Relaxed surfaces of LiSiGa6 (R-3m)

Miller indices refer to the conventional cell with roughly a = 8.1 Å, c = 16.9 Å. A slab's termination, or an adsorbate's site, needn't be the most stable one. Unless it was free, the lattice is the bulk crystal's, which may come from another functional.

A (11-20) slab (36 Ga, 6 Li and 6 Si atoms), relaxed in r2SCAN:
48
Lattice="7.3134 0 0 -1.6531 10.7856 0 0 0 25.9743" pbc="T T F"
Ga 1.087 0.596 7.824
Ga 4.574 10.19 7.824
Ga 1.445 3.109 7.978
Ga 4.215 7.676 7.978
Ga 0.484 5.386 8.536
Ga 5.176 5.4 8.536
Ga 3.958 3.169 8.639
Ga 1.702 7.617 8.639
Si 4.566 0.772 8.931
Si 1.094 10.013 8.931
Li 6.608 3.562 10.322
Li -0.947 7.223 10.322
Ga 2.121 3.554 10.452
Ga 3.539 7.232 10.452
Ga 6.13 0.668 10.784
Ga -0.47 10.118 10.784
Ga 4.164 4.869 11.014
Ga 1.496 5.917 11.014
Ga 1.053 1.735 11.635
Ga 4.607 9.051 11.635
Ga 4.863 0.062 12.987
Ga 6.246 2.264 12.987
Li 3.369 2.808 12.987
Si 5.565 4.613 12.987
Si 0.095 6.172 12.987
Li 2.291 7.978 12.987
Ga -0.586 8.522 12.987
Ga 0.798 10.724 12.987
Ga 1.053 1.735 14.339
Ga 4.607 9.051 14.339
Ga 4.164 4.869 14.96
Ga 1.496 5.917 14.96
Ga 6.13 0.668 15.19
Ga -0.47 10.118 15.19
Ga 2.121 3.554 15.523
Ga 3.539 7.232 15.523
Li 6.608 3.562 15.653
Li -0.947 7.223 15.653
Si 4.566 0.772 17.043
Si 1.094 10.013 17.043
Ga 3.958 3.169 17.335
Ga 1.702 7.617 17.335
Ga 0.484 5.386 17.438
Ga 5.176 5.4 17.438
Ga 1.445 3.109 17.996
Ga 4.215 7.676 17.996
Ga 1.087 0.596 18.151
Ga 4.574 10.19 18.151

A (10-11) slab (24 Ga, 4 Li and 4 Si atoms), relaxed in r2SCAN:
32
Lattice="7.3134 0 0 -2.8302 6.7436 0 0 0 26.0469" pbc="T T F"
Si -0.328 5.08 6.985
Ga 1.633 3.776 7.441
Ga 3.691 2.408 7.458
Ga 3.468 0.06 8.343
Ga 5.77 3.522 8.343
Li -1.767 6.037 9.523
Ga -0.337 1.793 9.713
Ga 2.146 1.884 9.73
Ga 3.577 4.036 9.73
Ga 2.7 6.361 9.713
Ga 3.368 0.085 11.178
Ga 5.708 3.606 11.178
Li 1.229 4.045 11.406
Ga 5.709 1.067 11.886
Ga 3.545 2.506 11.974
Si -1.058 5.566 12.507
Si 7.195 0.079 13.54
Ga 2.592 3.139 14.073
Ga 0.427 4.578 14.161
Li 4.907 1.6 14.641
Ga 0.428 2.039 14.869
Ga 2.769 5.56 14.869
Ga 2.56 1.609 16.317
Ga 3.991 3.761 16.317
Ga -0.84 3.852 16.334
Ga 0.607 6.027 16.334
Li -2.24 6.351 16.524
Ga 0.366 2.122 17.704
Ga 2.668 5.585 17.704
Ga 4.503 1.868 18.606
Ga 2.446 3.236 18.589
Si 6.464 0.565 19.062

A (12-32) slab (60 Ga, 10 Li and 10 Si atoms), relaxed in r2SCAN with the first 30 atoms held:
80
Lattice="10.9115 0 0 -3.7938 11.5748 0 0 0 26.7683" pbc="T T F"
Ga 0.329 6.487 11.105
Ga 6.788 5.087 11.38
Ga 4.719 10.818 11.525
Si 2.31 10.566 11.62
Ga 9.271 1.608 12.088
Ga 4.369 5.464 12.079
Ga 6.749 9.308 12.089
Ga 5.231 3.02 12.152
Li -1.568 8.108 12.537
Li 3.784 8.27 12.477
Ga 0.779 1.782 12.862
Ga 7.65 3.194 12.927
Ga 6.379 7.069 12.925
Ga -2.153 10.914 12.935
Si -0.094 5.811 13.395
Ga 8.408 5.559 13.489
Ga 6.339 11.29 13.634
Ga 1.887 9.89 13.909
Si 1.202 3.794 14.148
Ga 3.611 4.046 14.054
Ga 5.641 2.536 14.618
Ga 4.369 6.411 14.616
Ga -0.533 10.266 14.608
Ga 0.329 7.823 14.681
Li 2.676 1.497 15.006
Li 8.236 1.335 15.066
Ga 6.788 6.585 15.391
Ga 5.271 0.297 15.454
Ga 7.65 4.141 15.464
Ga 2.749 7.997 15.456
Li -1.461 10.082 7.634
Ga 4.811 0.044 7.864
Ga 2.943 7.584 7.863
Ga 0.968 9.061 7.859
Ga 2.582 1.18 7.973
Ga 3.308 3.468 8.39
Ga 1.818 5.43 8.473
Ga 5.75 3.708 8.603
Ga 0.459 0.201 8.672
Ga 6.627 1.441 8.792
Li 3.417 10.239 8.784
Si 5.102 7.689 8.939
Si 6.63 5.89 8.989
Ga -1.938 6.144 9.169
Ga -0.164 4.498 9.411
Ga 8.972 0.736 9.506
Ga -0.785 8.275 9.533
Ga 6.16 9.781 9.596
Li 8.316 3.393 9.844
Ga 0.162 2.252 10.318
Ga 3.203 6.632 10.334
Ga 1.656 8.615 10.351
Ga -2.272 9.989 10.425
Ga 2.419 0.821 10.832
Si 4.97 0.988 10.777
Li 1.98 4.096 11.393
Si 5.93 10.623 15.921
Ga 3.513 10.337 16.039
Li 2.321 5.397 16.184
Li -1.395 6.113 16.158
Ga 0.682 2.97 16.315
Ga 5.188 4.514 16.28
Si 7.101 8.63 16.707
Ga -1.313 8.898 16.818
Ga -0.396 11.22 17.138
Ga 9.343 3.573 17.233
Ga 0.724 7.369 17.317
Ga 10.233 0.976 17.381
Ga 1.711 1.19 17.876
Ga 1.994 11.231 17.995
Ga 5.131 7.88 18.051
Ga 2.807 8.807 18.091
Ga 0.329 4.964 18.212
Ga 2.452 3.566 18.324
Ga 7.983 2.049 18.548
Si 4.892 3.232 18.549
Ga 4.7 5.532 18.826
Ga 0.246 9.359 19.156
Ga 2.199 6.17 19.546
Si 5.992 1.464 19.61

A (12-32) slab (60 Ga, 10 Li and 10 Si atoms), relaxed in r2SCAN with the first 30 atoms held:
80
Lattice="10.9115 0 0 -3.7938 11.5748 0 0 0 26.7683" pbc="T T F"
Ga 0.329 6.487 11.105
Ga 6.788 5.087 11.38
Ga 4.719 10.818 11.525
Si 2.31 10.566 11.62
Ga 9.271 1.608 12.088
Ga 4.369 5.464 12.079
Ga 6.749 9.308 12.089
Ga 5.231 3.02 12.152
Li -1.568 8.108 12.537
Li 3.784 8.27 12.477
Ga 0.779 1.782 12.862
Ga 7.65 3.194 12.927
Ga 6.379 7.069 12.925
Ga -2.153 10.914 12.935
Si -0.094 5.811 13.395
Ga 8.408 5.559 13.489
Ga 6.339 11.29 13.634
Ga 1.887 9.89 13.909
Si 1.202 3.794 14.148
Ga 3.611 4.046 14.054
Ga 5.641 2.536 14.618
Ga 4.369 6.411 14.616
Ga -0.533 10.266 14.608
Ga 0.329 7.823 14.681
Li 2.676 1.497 15.006
Li 8.236 1.335 15.066
Ga 6.788 6.585 15.391
Ga 5.271 0.297 15.454
Ga 7.65 4.141 15.464
Ga 2.749 7.997 15.456
Li -1.425 10.05 7.661
Ga 3.109 7.638 7.81
Ga 1.045 11.569 7.831
Ga 3.297 3.471 7.916
Ga 1.067 9.042 7.904
Ga 2.621 1.145 7.967
Ga 1.97 5.483 7.989
Ga 5.689 3.773 8.579
Ga 0.495 0.199 8.697
Ga 6.578 1.468 8.79
Li 3.452 10.265 8.799
Si 6.766 5.864 9.016
Ga -1.721 6.126 9.038
Si 5.195 7.658 9.001
Ga 0.156 4.556 9.345
Ga 8.981 0.785 9.522
Ga -0.732 8.297 9.572
Ga 6.193 9.791 9.592
Li 8.431 3.483 9.711
Ga 3.137 6.506 10.24
Ga 0.199 2.275 10.303
Ga 1.711 8.587 10.375
Ga -2.26 9.979 10.447
Ga 2.413 0.797 10.841
Si 4.952 0.985 10.777
Li 2.056 4.056 11.383
Si 5.932 10.625 15.924
Ga 3.516 10.336 16.034
Li -1.373 6.107 16.118
Li 2.315 5.4 16.168
Ga 0.685 2.97 16.317
Ga 5.187 4.51 16.283
Si 7.109 8.633 16.704
Ga -1.307 8.904 16.829
Ga -0.389 11.225 17.148
Ga 9.343 3.577 17.235
Ga 0.729 7.379 17.308
Ga 10.237 0.977 17.382
Ga 1.71 1.188 17.898
Ga 2.008 11.243 17.999
Ga 5.147 7.886 18.056
Ga 2.817 8.808 18.096
Ga 0.327 4.975 18.21
Ga 2.46 3.571 18.31
Ga 7.976 2.047 18.54
Si 4.896 3.245 18.546
Ga 4.703 5.545 18.845
Ga 0.267 9.366 19.176
Ga 2.196 6.198 19.515
Si 5.99 1.475 19.62

A (01-15) slab (48 Ga, 8 Li and 8 Si atoms), relaxed in r2SCAN with the first 22 atoms held:
64
Lattice="8.0979 0 0 4.0489 12.9709 0 0 0 26.139" pbc="T T F"
Si 4.049 3.871 11.161
Ga 5.957 8.001 11.504
Ga 10.239 8.001 11.504
Ga 2.141 5.302 11.595
Ga 5.957 5.302 11.595
Si 4.049 9.432 11.937
Li 8.098 1.873 12.4
Ga 2.695 0.22 12.554
Ga 5.403 0.22 12.554
Ga 8.098 8.877 12.569
Ga 4.049 2.323 13.028
Ga 8.098 4.66 13.111
Ga 6.744 6.764 13.585
Ga 9.452 6.764 13.585
Ga 8.098 11.077 13.57
Li 4.049 5.111 13.739
Si 4.049 10.522 14.202
Ga 1.908 1.681 14.544
Ga 6.19 1.681 14.544
Ga 5.957 11.953 14.635
Ga 10.239 11.953 14.635
Si 8.098 3.113 14.978
Ga 4.049 10.601 7.313
Ga 6.099 9.022 7.645
Ga 10.097 9.022 7.645
Li 8.098 4.3 7.896
Ga 6.118 11.949 8.217
Ga 10.077 11.949 8.217
Si 8.098 10.375 8.269
Ga 2.151 1.464 8.473
Ga 5.947 1.464 8.473
Ga 4.049 5.413 8.752
Si 4.049 2.939 8.892
Ga 6.524 6.516 9.257
Ga 9.671 6.516 9.257
Li 4.049 8.079 9.395
Ga 8.098 2.16 9.53
Ga 8.098 8.623 10
Ga 4.049 10.911 9.954
Ga 8.098 4.437 10.507
Ga 1.301 0.104 10.579
Ga 6.797 0.104 10.579
Li 8.098 11.681 10.589
Ga 4.049 2.546 15.632
Ga 2.748 6.88 15.56
Ga 5.35 6.88 15.56
Li 8.098 8.274 15.55
Ga 8.098 11.331 16.139
Ga 4.049 9.043 16.185
Ga 4.049 4.823 16.609
Li 4.049 11.875 16.743
Ga 2.475 0.467 16.882
Ga 5.622 0.467 16.882
Si 8.098 4.044 17.247
Ga 8.098 1.57 17.387
Ga 1.898 5.519 17.666
Ga 6.2 5.519 17.666
Ga 6.118 8.005 17.922
Ga 10.077 8.005 17.922
Si 8.098 9.579 17.87
Li 4.049 2.684 18.243
Ga 6.099 10.932 18.494
Ga 10.097 10.932 18.494
Ga 4.049 9.353 18.826
